Relaxed point defects in AlAsTe (Pnma)

Each is one defect in a periodic cell, named by the atoms that it adds and removes. Nearby atoms may have rearranged, and its site needn't be the most stable one. Unless it was free, the lattice is the bulk crystal's, which may come from another functional.

Te in place of one As atom (Al16As15Te17, charge -2, atomic moments summing to 0.5 μB), loosely relaxed in r2SCAN+rVV10:
48
Lattice="7.2215 -7.8823 0 7.2215 7.8823 0 0 0 11.8292" pbc="T T T"
Al 8.315 4.924 0.537
Al 8.373 -2.904 0.69
Al 1.079 0.985 0.678
Al 8.386 1.003 0.682
As 10.82 0.999 0.717
As 3.509 -2.983 0.79
As 10.799 -2.91 0.842
As 3.508 0.973 0.906
Te 6.892 6.849 1.641
Te 6.933 -4.874 1.715
Te 7.055 2.983 1.83
Te 7.087 -0.944 1.937
Te 3.609 -1.114 4.039
Te 3.537 3.03 3.976
Te 11.081 -0.8 4.31
Te 11.076 2.783 4.32
Te 7.859 -7.038 4.469
As 7.227 1.005 5.052
Al 4.775 1.003 5.17
As 7.226 4.821 5.24
As 7.312 -2.929 5.285
Al 4.798 4.889 5.346
Al 4.916 -2.961 5.382
Al 12.893 1.295 5.867
Al 9.168 -5.197 6.206
Al 2.269 -0.934 6.393
Al 9.82 -0.942 6.619
As 7.368 -0.861 6.75
Al 9.823 2.885 6.672
As 7.372 2.832 6.79
As 7.141 6.698 6.91
As 6.968 -4.665 7.126
Te 3.61 1.02 7.575
Te 10.763 -3.156 7.669
Te 3.697 -2.841 7.751
Te 11.072 0.959 7.981
Te 7.292 4.859 9.876
Te 7.393 -6.89 9.957
Te 7.404 -2.87 10.023
Te 7.314 0.979 10.05
As 10.74 -1 10.908
As 10.793 2.987 10.884
Al 6.015 -4.881 11.023
As 3.616 -0.953 11.03
Al 13.181 -1.01 10.971
As 3.549 2.951 11.062
Al 5.978 2.957 11.188
Al 6.038 -0.988 11.278

Te in place of one As atom (Al32As31Te33, charge +1), relaxed in r2SCAN+rVV10:
96
Lattice="-14.443 0 0 0 15.7647 0 -7.2215 7.8823 -11.8292" pbc="T T T"
Al -20.476 8.866 -11.181
Al -13.256 8.866 -11.167
Al -20.472 12.816 -11.164
Al -13.25 12.811 -11.161
Al -20.476 16.748 -11.161
Al -13.252 16.748 -11.162
Al -20.471 20.679 -11.165
Al -13.25 20.685 -11.162
As -18.05 8.867 -11.004
As -10.828 8.868 -11
As -18.045 12.807 -11.002
As -10.824 12.807 -11.006
As -18.047 16.75 -10.999
As -10.824 16.75 -11.009
As -18.045 20.691 -11.003
As -10.823 20.69 -11.006
Te -14.612 6.891 -10.03
Te -7.387 6.89 -10.033
Te -14.614 10.837 -10.031
Te -7.389 10.836 -10.034
Te -14.606 14.776 -10.019
Te -7.386 14.776 -10.015
Te -14.607 18.717 -10.02
Te -7.386 18.715 -10.017
Te -11.039 6.849 -7.734
Te -18.218 6.893 -7.694
Te -18.217 10.845 -7.695
Te -11.041 10.89 -7.73
Te -18.224 14.782 -7.711
Te -10.995 14.786 -7.719
Te -18.225 18.722 -7.711
Te -10.997 18.719 -7.721
As -14.432 4.922 -6.734
As -7.213 4.88 -6.714
As -14.432 8.866 -6.726
Te -7.24 8.866 -6.731
As -14.431 12.811 -6.733
As -7.213 12.854 -6.715
As -14.431 16.748 -6.739
As -7.208 16.749 -6.727
Al -16.856 4.906 -6.568
Al -9.651 4.901 -6.559
Al -16.856 8.868 -6.56
Al -9.878 8.869 -6.576
Al -16.856 12.831 -6.568
Al -9.651 12.836 -6.558
Al -16.86 16.751 -6.575
Al -9.64 16.753 -6.567
Al -12.044 6.864 -5.21
Al -4.722 6.85 -5.186
Al -12.044 10.867 -5.208
Al -4.721 10.879 -5.186
Al -12.01 14.791 -5.226
Al -4.778 14.791 -5.217
Al -12.012 18.707 -5.228
Al -4.779 18.704 -5.216
As -14.466 6.89 -5.066
As -14.467 10.843 -5.066
As -14.438 14.783 -5.075
As -14.44 18.716 -5.076
As -7.176 6.762 -4.988
As -7.176 10.972 -4.989
As -7.213 14.806 -5.049
As -7.214 18.694 -5.049
Te -10.662 4.916 -4.074
Te -3.394 4.886 -4.056
Te -10.693 8.864 -4.07
Te -3.438 8.864 -4.059
Te -10.661 12.813 -4.074
Te -3.395 12.843 -4.057
Te -10.65 16.75 -4.076
Te -3.416 16.747 -4.075
Te -14.273 4.93 -1.821
Te -7.058 4.934 -1.828
Te -14.277 8.869 -1.821
Te -7.062 8.871 -1.821
Te -14.274 12.812 -1.822
Te -7.056 12.81 -1.829
Te -14.279 16.751 -1.834
Te -7.053 16.753 -1.829
As -10.844 2.956 -0.836
As -3.623 2.952 -0.833
As -10.84 6.898 -0.83
As -3.616 6.894 -0.835
As -10.84 10.837 -0.831
As -3.616 10.84 -0.837
As -10.844 14.779 -0.835
As -3.624 14.783 -0.832
Al -8.414 2.951 -0.69
Al -1.193 2.955 -0.696
Al -8.413 6.899 -0.672
Al -1.187 6.897 -0.676
Al -8.412 10.84 -0.674
Al -1.187 10.84 -0.678
Al -8.415 14.786 -0.689
Al -1.194 14.782 -0.695
